Relaxed surfaces of LaRa2BaPd4 (Pmm2)

Miller indices refer to the conventional cell with roughly a = 5.0 Å, b = 5.6 Å, c = 8.8 Å. A slab's termination, or an adsorbate's site, needn't be the most stable one. Unless it was free, the lattice is the bulk crystal's, which may come from another functional.

A (001) slab (2 Ba, 2 La, 8 Pd and 4 Ra atoms), relaxed in r2SCAN with the first 8 atoms held:
16
Lattice="5.0555 0 0 0 5.6032 0 0 0 31.8699" pbc="T T F"
La 0 0 12.22
Pd 2.528 1.361 13.585
Pd 2.528 4.242 13.585
Ra 0 2.802 15.153
Ra 2.528 0 16.717
Pd 0 1.399 18.337
Pd 0 4.205 18.337
Ba 2.528 2.802 19.628
Ra 2.528 0 7.92
Pd 0 1.397 9.609
Pd 0 4.206 9.609
Ba 2.528 2.802 10.868
La 0 0 20.977
Pd 2.528 1.351 22.321
Pd 2.528 4.252 22.321
Ra 0 2.802 23.95

A (212) slab (6 Ba, 6 La, 24 Pd and 12 Ra atoms), relaxed in r2SCAN with the first 19 atoms held:
48
Lattice="10.1115 0 0 -2.5276 12.0313 0 0 0 28.0687" pbc="T T F"
La 7.389 3.677 11.897
Ra 2.436 3.698 11.953
Pd 7.308 11.208 12.038
Ra -0.183 6.82 12.244
Pd 2.575 11.311 12.198
Ba 4.957 6.837 12.289
Pd 7.308 8.673 13.029
Pd 2.575 8.706 13.216
La 4.861 10.489 13.936
Ra -0.092 10.51 13.992
Pd 7.308 5.989 14.077
Pd 2.575 6.092 14.237
Ra -0.183 1.601 14.283
Ba 4.957 1.618 14.328
Pd 7.308 3.454 15.068
Pd 2.575 3.487 15.255
Ra -0.092 5.291 16.031
La 4.861 5.27 15.975
Pd 7.308 0.77 16.116
Ra 2.418 5.135 8.124
Ba 7.478 5.239 8.151
Pd 5.311 9.393 8.398
Pd -0.501 9.394 8.619
Pd -0.196 6.817 9.188
Pd 5.045 6.852 9.217
Ra 2.299 0.274 9.874
Ba 7.511 0.272 9.877
Ra 2.467 8.98 9.868
La 7.36 8.935 10.05
Pd 5.167 4.306 10.13
Pd -0.361 4.292 10.185
Pd 5.117 1.795 11.127
Pd -0.308 1.809 11.167
Ba 2.375 8.42 16.187
Ra 7.399 8.365 16.263
Pd 2.557 0.926 16.369
Pd 4.756 10.26 17.03
Pd 0.075 10.377 17.342
La 2.412 11.737 17.796
Pd 4.737 7.813 18.131
Pd 0.043 7.898 18.314
Ra 7.407 11.798 18.277
Ra 7.353 3.231 18.473
Ba 2.539 3.163 18.611
Pd 4.867 5.258 18.865
Pd 0.195 5.336 19.236
La 2.394 7.075 19.586
Ra 7.462 7.187 20.186

A (101) slab (3 Ba, 3 La, 12 Pd and 6 Ra atoms), relaxed in r2SCAN with the first 8 atoms held:
24
Lattice="5.6032 0 0 0 10.1115 0 0 0 27.6476" pbc="T T F"
Ra 2.802 2.345 12.338
Ba 2.802 7.485 12.387
Pd 1.361 9.835 13.744
Pd 4.242 9.835 13.744
Pd 1.399 5.103 13.93
Pd 4.205 5.103 13.93
La 0 7.389 15.25
Ra 0 2.436 15.309
Ra 2.802 4.91 7.899
Ba 2.802 10.008 7.937
Pd 1.363 2.189 9.513
Pd 4.24 2.189 9.513
Pd 1.387 7.669 9.489
Pd 4.216 7.669 9.489
Ra 0 4.981 10.918
La 0 9.904 10.86
Ba 2.802 4.943 16.683
Ra 2.802 9.96 16.759
Pd 1.381 7.306 18.07
Pd 4.222 7.306 18.07
Pd 1.416 2.637 18.404
Pd 4.187 2.637 18.404
La 0 4.912 19.244
Ra 0 9.935 19.823

A (010) slab (3 Ba, 3 La, 12 Pd and 6 Ra atoms), relaxed in r2SCAN with the first 8 atoms held:
24
Lattice="5.0555 0 0 0 8.7569 0 0 0 31.3267" pbc="T T F"
Ra 0 3.131 13.563
Ba 2.528 7.412 13.563
Pd 2.528 4.698 15.004
Pd 0 8.703 14.966
Ra 2.528 1.567 16.365
La 0 6.064 16.365
Pd 2.528 4.698 17.726
Pd 0 8.703 17.763
Ra 5.052 3.163 7.737
Ba 2.53 7.393 7.803
Pd 2.524 4.72 9.419
Pd 5.054 8.673 9.373
Ra 2.522 1.576 10.741
La 5.055 6.054 10.742
Pd 2.527 4.691 12.133
Pd 5.053 8.715 12.167
Ba 2.529 7.442 19.201
Ra 0.028 3.066 19.414
Pd 2.641 4.607 20.503
Pd 5.05 8.695 20.594
Pd 3.711 6.813 22.018
Ra 2.338 1.317 22.491
Pd 4.266 4.001 22.56
La 1.144 5.726 22.655

A (123) slab (6 Ba, 6 La, 24 Pd and 12 Ra atoms), relaxed in r2SCAN with the first 18 atoms held:
48
Lattice="11.5597 0 0 1.7059 11.4336 0 0 0 27.1837" pbc="T T F"
Pd 5.1 7.537 11.714
Pd 10.882 7.534 11.717
Ra 1.358 2.734 12.483
Ba 7.991 8.525 12.545
La 4.422 10.345 12.474
Ra 9.349 4.719 12.55
Pd 7.293 11.414 13.325
Pd 13.111 11.369 13.379
Pd 6.46 5.959 13.593
Pd 12.238 5.961 13.59
Ra 8.496 1.158 14.36
Ra 4.927 3.144 14.427
Ba 3.569 6.949 14.422
La 11.56 8.77 14.351
Pd 2.871 9.838 15.202
Pd 8.689 9.793 15.256
Pd 2.038 4.383 15.47
Pd 7.816 4.386 15.467
Ba 3.969 1.623 7.763
Ra 9.76 6.105 8.644
Ra 6.354 8.929 8.748
La 11.39 2.137 9.039
Pd 8.7 3.094 9.698
Pd 2.652 3.173 9.745
Pd 1.904 0.475 9.773
Pd 9.384 9.189 9.946
Pd 3.689 9.23 10.059
Ra 5.78 4.442 10.491
Ra 2.135 6.326 10.511
Ba 12.337 10.069 10.527
La 7.114 0.562 10.68
Pd 4.321 1.339 11.176
Pd 10.009 1.524 11.523
La 7.251 7.218 16.16
Ra 5.94 11.057 16.389
Ra 0.548 1.386 16.521
Ba 10.788 5.305 16.501
Pd 10.324 8.288 16.812
Pd 4.363 8.365 16.934
Pd 6.368 1.989 16.96
Pd 1.532 7.921 16.991
Pd 9.083 2.544 17.084
Pd 3.719 2.966 17.274
La 3.11 5.579 17.873
Ra 9.885 11.002 18.3
Pd 5.513 6.809 18.709
Ba 6.833 4.102 18.85
Ra 2.913 9.263 19.468

A (212) slab (6 Ba, 6 La, 24 Pd and 12 Ra atoms), relaxed in r2SCAN with the first 22 atoms held:
48
Lattice="10.1115 0 0 -2.5276 12.0313 0 0 0 27.9942" pbc="T T F"
La -0.195 2.083 11.737
Ra 4.963 2.105 11.793
Pd -0.276 9.615 11.878
Pd 5.103 9.718 12.038
Ra 2.345 5.226 12.084
Ba 7.485 5.244 12.129
Pd -0.276 7.08 12.869
Pd 5.103 7.113 13.056
Ra 2.436 8.917 13.832
La 7.389 8.896 13.776
Pd -0.276 4.396 13.917
Ra 2.345 0.007 14.123
Pd 5.103 4.499 14.077
Ba 7.485 0.025 14.168
Pd -0.276 1.861 14.908
Pd 5.103 1.894 15.095
La 7.389 3.677 15.815
Ra 2.436 3.698 15.871
Pd 7.308 11.208 15.956
Pd 2.575 11.311 16.116
Ra -0.183 6.82 16.162
Ba 4.957 6.837 16.207
Ra 3.992 3.298 7.782
Ba -0.808 3.919 8.063
Pd 7.811 6.782 8.947
Pd 1.808 5.416 9.083
Pd 6.207 4.64 9.314
Ra 4.698 7.327 9.629
Ra 2.409 10.868 9.741
Ba 7.517 10.576 9.807
Pd 7.585 2.512 10.018
Pd 1.823 2.782 10.021
La -0.022 7.427 9.97
Pd 2.271 0.247 10.91
Pd 7.671 0.098 10.99
Pd 7.352 8.653 16.946
Pd 2.569 8.801 17.216
La 4.946 10.409 17.793
Pd 7.304 6.086 18.046
Ra -0.016 1.636 18.212
Pd 2.586 6.312 18.211
Ra -0.178 10.087 18.244
Ba 4.851 1.489 18.335
Pd 7.327 3.445 18.72
Pd 2.691 3.753 19.112
Pd 7.51 0.667 19.397
La 4.949 5.332 19.51
Ra -0.181 5.462 20.064

A (132) slab (7 Ba, 7 La, 28 Pd and 14 Ra atoms), relaxed in r2SCAN with the first 20 atoms held:
56
Lattice="11.5602 0 0 -2.2117 13.1918 0 0 0 27.5746" pbc="T T F"
La 7.813 10.847 11.982
Pd 5.014 9.347 12.118
Pd -1.069 9.544 12.22
Ra 2.023 7.949 12.259
Ra 7.724 2.193 12.84
Pd 10.756 0.622 12.862
Pd 4.713 0.826 13.037
Ba -0.262 12.474 13.108
La 5.602 6.602 13.609
Pd 2.803 5.102 13.744
Pd 8.28 5.299 13.846
Ra -0.188 3.703 13.885
Pd 6.333 9.568 14.488
Ra 3.301 11.139 14.466
Ba 9.087 8.229 14.735
Pd 0.291 9.772 14.663
La 3.392 2.356 15.236
Pd 0.592 0.856 15.371
Pd 6.069 1.053 15.473
Ra 6.949 12.65 15.512
Ra 3.611 2.187 7.665
Ra 8.567 2.96 8.686
Pd 0.705 3.784 8.998
La 2.787 6.019 9.031
Pd 5.283 4.666 9.118
Ra 0.228 10.629 9.253
Ba 6.304 7.729 9.54
Pd 3.374 8.772 9.736
Pd 5.862 1.899 9.889
Pd 8.955 9.326 10.023
Ra 4.293 12.015 10.15
La 0.611 1.543 10.418
Pd 3.41 0.479 10.476
Pd 9.427 0.343 10.556
Ra 9.971 6.356 10.969
Pd 1.377 4.897 11.35
Pd 6.944 5.028 11.359
Ba 4.087 3.468 11.635
Pd 4.197 5.499 16.052
Ra 1.286 7.052 16.066
Pd 9.726 5.441 16.213
Pd 6.373 7.26 16.382
Ba 6.85 3.988 16.511
Pd 7.692 9.772 16.872
La -0.968 11.394 16.899
Pd 1.608 10.221 17.176
Pd 2.101 1.402 17.515
Pd 7.644 1.187 17.606
Ra 10.562 2.574 18.108
Ra 4.812 9.283 18.094
Ba 4.787 0.019 18.304
La 8.642 7.146 18.259
Pd -0.356 5.845 18.498
Ra 2.847 4.48 18.794
Pd 9.246 9.801 19.007
Ba 0.419 8.734 19.754

A (122) slab (5 Ba, 5 La, 20 Pd and 10 Ra atoms), relaxed in r2SCAN with the first 14 atoms held:
40
Lattice="10.3962 0 0 3.02 11.1583 0 0 0 26.182" pbc="T T F"
La 9.645 1.971 11.11
Ba 10.019 10.148 11.52
Pd 13.082 10.042 11.746
Pd 11.529 4.435 11.807
Ra 6.057 9.813 12.237
Ra 3.229 6.881 12.542
Pd 5.155 1.074 13.03
Pd 6.667 6.655 13.026
La 9.645 6.552 13.248
Ba 6.999 3.57 13.659
Pd 10.062 3.465 13.885
Pd 11.529 9.016 13.945
Ra 3.037 3.236 14.375
Ra 0.209 0.304 14.68
Ra 8.673 0.55 7.454
Ra 6.999 9.387 8.098
Pd 10.138 8.691 8.85
Ba 10.187 5.532 9.001
Pd 8.152 3.071 9.083
La 2.515 8.498 9.261
Pd 3.96 11.003 9.542
Pd 2.761 5.631 9.839
Ra 3.219 2.337 10.02
Ra 6.099 5.377 9.963
Pd 8.233 7.651 10.768
Pd 6.495 2.049 10.896
Pd 3.786 0.047 15.148
Pd 5.128 5.695 15.147
La 9.681 11.038 15.366
Pd 10.1 7.676 15.776
Pd 8.759 5.244 15.854
Pd 8.579 2.42 15.967
Ba 7.028 8.05 16.032
Ra 2.803 7.717 16.85
Pd 5.003 10.231 16.866
Pd 3.741 4.443 17.236
La 6.482 4.198 17.331
Ra 10.79 3.907 17.712
Pd 6.959 1.412 17.808
Ba 3.906 1.182 18.158

A (123) slab (6 Ba, 6 La, 24 Pd and 12 Ra atoms), relaxed in r2SCAN with the first 20 atoms held:
48
Lattice="11.5597 0 0 1.7059 11.4336 0 0 0 26.9691" pbc="T T F"
Pd 10.008 1.556 11.449
Pd 4.267 1.511 11.502
Pd 5.1 7.537 11.714
Pd 10.882 7.534 11.717
Ra 1.358 2.734 12.483
Ba 7.991 8.525 12.545
La 4.422 10.345 12.474
Ra 9.349 4.719 12.55
Pd 7.293 11.414 13.325
Pd 13.111 11.369 13.379
Pd 6.46 5.959 13.593
Pd 12.238 5.961 13.59
Ra 8.496 1.158 14.36
Ra 4.927 3.144 14.427
Ba 3.569 6.949 14.422
La 11.56 8.77 14.351
Pd 2.871 9.838 15.202
Pd 8.689 9.793 15.256
Pd 2.038 4.383 15.47
Pd 7.816 4.386 15.467
Ba 4.196 1.31 8.005
Pd 8.544 10.976 8.283
Ra 9.827 6.104 8.598
Ra 6.329 8.625 8.659
La 11.426 2.186 9.002
Pd 8.743 3.173 9.669
Pd 2.682 3.187 9.753
Pd 1.844 0.533 9.917
Pd 9.438 9.008 9.879
Pd 3.736 9.273 10.047
Ra 5.77 4.464 10.485
Ra 2.13 6.33 10.541
Ba 12.328 10.084 10.462
La 7.128 0.591 10.716
La 7.202 7.19 16.195
Ra 6.012 11.081 16.423
Ra 0.565 1.326 16.496
Ba 10.74 5.235 16.532
Pd 10.271 8.174 16.755
Pd 4.356 8.412 16.934
Pd 9.036 2.451 17.04
Pd 1.506 8.113 17.117
Pd 3.455 2.881 17.27
La 2.906 5.709 17.861
Ra 10.305 10.735 18.314
Ba 6.418 3.63 18.362
Pd 5.393 6.597 18.59
Ra 3.34 9.313 19.624

A (111) slab (4 Ba, 4 La, 16 Pd and 8 Ra atoms), relaxed in r2SCAN with the first 14 atoms held:
32
Lattice="7.5468 0 0 3.3866 9.5275 0 0 0 28.3415" pbc="T T F"
Pd 7.282 5.509 11.534
Ra 2.854 1.474 12.865
Ba 4.547 6.327 12.904
Pd 3.477 9.202 13.086
Pd 1.812 4.771 13.256
La 8.32 7.567 13.435
Ra 6.627 2.912 13.482
Pd 5.617 8.442 14.86
Pd 3.895 4.031 14.984
Ra 10.4 9.523 16.315
Ba 8.707 4.849 16.354
Pd 7.638 7.723 16.536
Pd 5.972 3.292 16.706
La 4.934 6.088 16.885
Pd 3.265 7.13 8.419
Pd 1.249 1.684 8.642
Ra 5.973 2.96 9.031
Ba 7.679 7.889 8.988
Pd 3.498 1.131 9.917
Pd 5.282 6.132 9.879
Ra 2.317 4.467 9.995
La 3.967 9.043 10.171
Pd 5.55 0.309 11.458
Ra 3.294 1.433 16.984
Pd 9.753 7.038 18.276
Pd 8.039 2.501 18.447
Pd 4.313 6.298 19.756
Ra 7.123 7.93 19.861
Ba 5.597 3.442 20.043
La 2.006 4.514 20.029
Pd 2.695 1.843 20.074
Ra 3.463 9.4 20.644

A (110) slab (3 Ba, 3 La, 12 Pd and 6 Ra atoms), relaxed in r2SCAN with the first 10 atoms held:
24
Lattice="7.5468 0 0 0 8.7569 0 0 0 27.1524" pbc="T T F"
Pd 7.282 0.053 11.714
Pd 3.477 4.059 11.685
Ba 4.547 1.345 12.65
La 0.774 2.693 12.65
Pd 1.812 0.053 13.587
Pd 5.617 4.059 13.616
Ra 2.854 5.626 14.527
Ra 6.627 7.19 14.527
Pd 0.091 4.059 15.439
Pd 3.895 0.053 15.467
Pd 3.187 0.408 8.137
Ba 0.032 1.3 8.566
La 3.677 2.722 9.159
Pd 5.188 0.106 9.934
Pd 1.27 3.928 10.069
Ra 6.196 5.68 10.61
Ra 2.402 7.212 10.642
La 5.033 2.588 16.243
Ba 1.212 1.367 16.543
Pd 5.14 5.341 16.828
Pd 2.598 4.194 17.145
Pd 6.087 8.625 17.232
Ra 0.042 5.301 18.557
Ra 3.721 7.461 18.62

A (111) slab (4 Ba, 4 La, 16 Pd and 8 Ra atoms), relaxed in r2SCAN with the first 14 atoms held:
32
Lattice="7.5468 0 0 3.3866 9.5275 0 0 0 29.596" pbc="T T F"
Ra 6.24 2.953 12.742
Ba 7.934 7.806 12.78
Pd 3.477 1.153 12.962
Pd 5.199 6.25 13.132
La 4.16 9.045 13.311
Ra 2.467 4.391 13.358
Pd 5.617 0.393 14.736
Pd 7.282 5.509 14.86
Ra 2.854 1.474 16.192
Ba 4.547 6.327 16.23
Pd 3.477 9.202 16.412
Pd 1.812 4.771 16.582
Ra 6.627 2.912 16.808
La 8.32 7.567 16.761
Pd 6.706 8.7 8.328
Ba 3.582 9.41 8.935
Ra 1.787 4.449 9.031
Pd 6.667 2.662 9.779
Pd 8.687 7.604 9.762
Ra 5.692 5.967 9.857
La 4.056 0.994 10.102
Pd 1.407 1.874 11.253
Pd 3.164 7.022 11.411
Pd 5.678 8.475 18.191
Pd 3.77 3.931 18.296
Ra 7.207 0.14 19.559
Pd 7.822 7.722 19.654
Ba 8.704 4.682 19.833
Pd 5.841 3.274 19.894
La 4.944 6.116 20.002
Ra 3.562 1.164 20.667
Pd 2.603 7.045 21.044
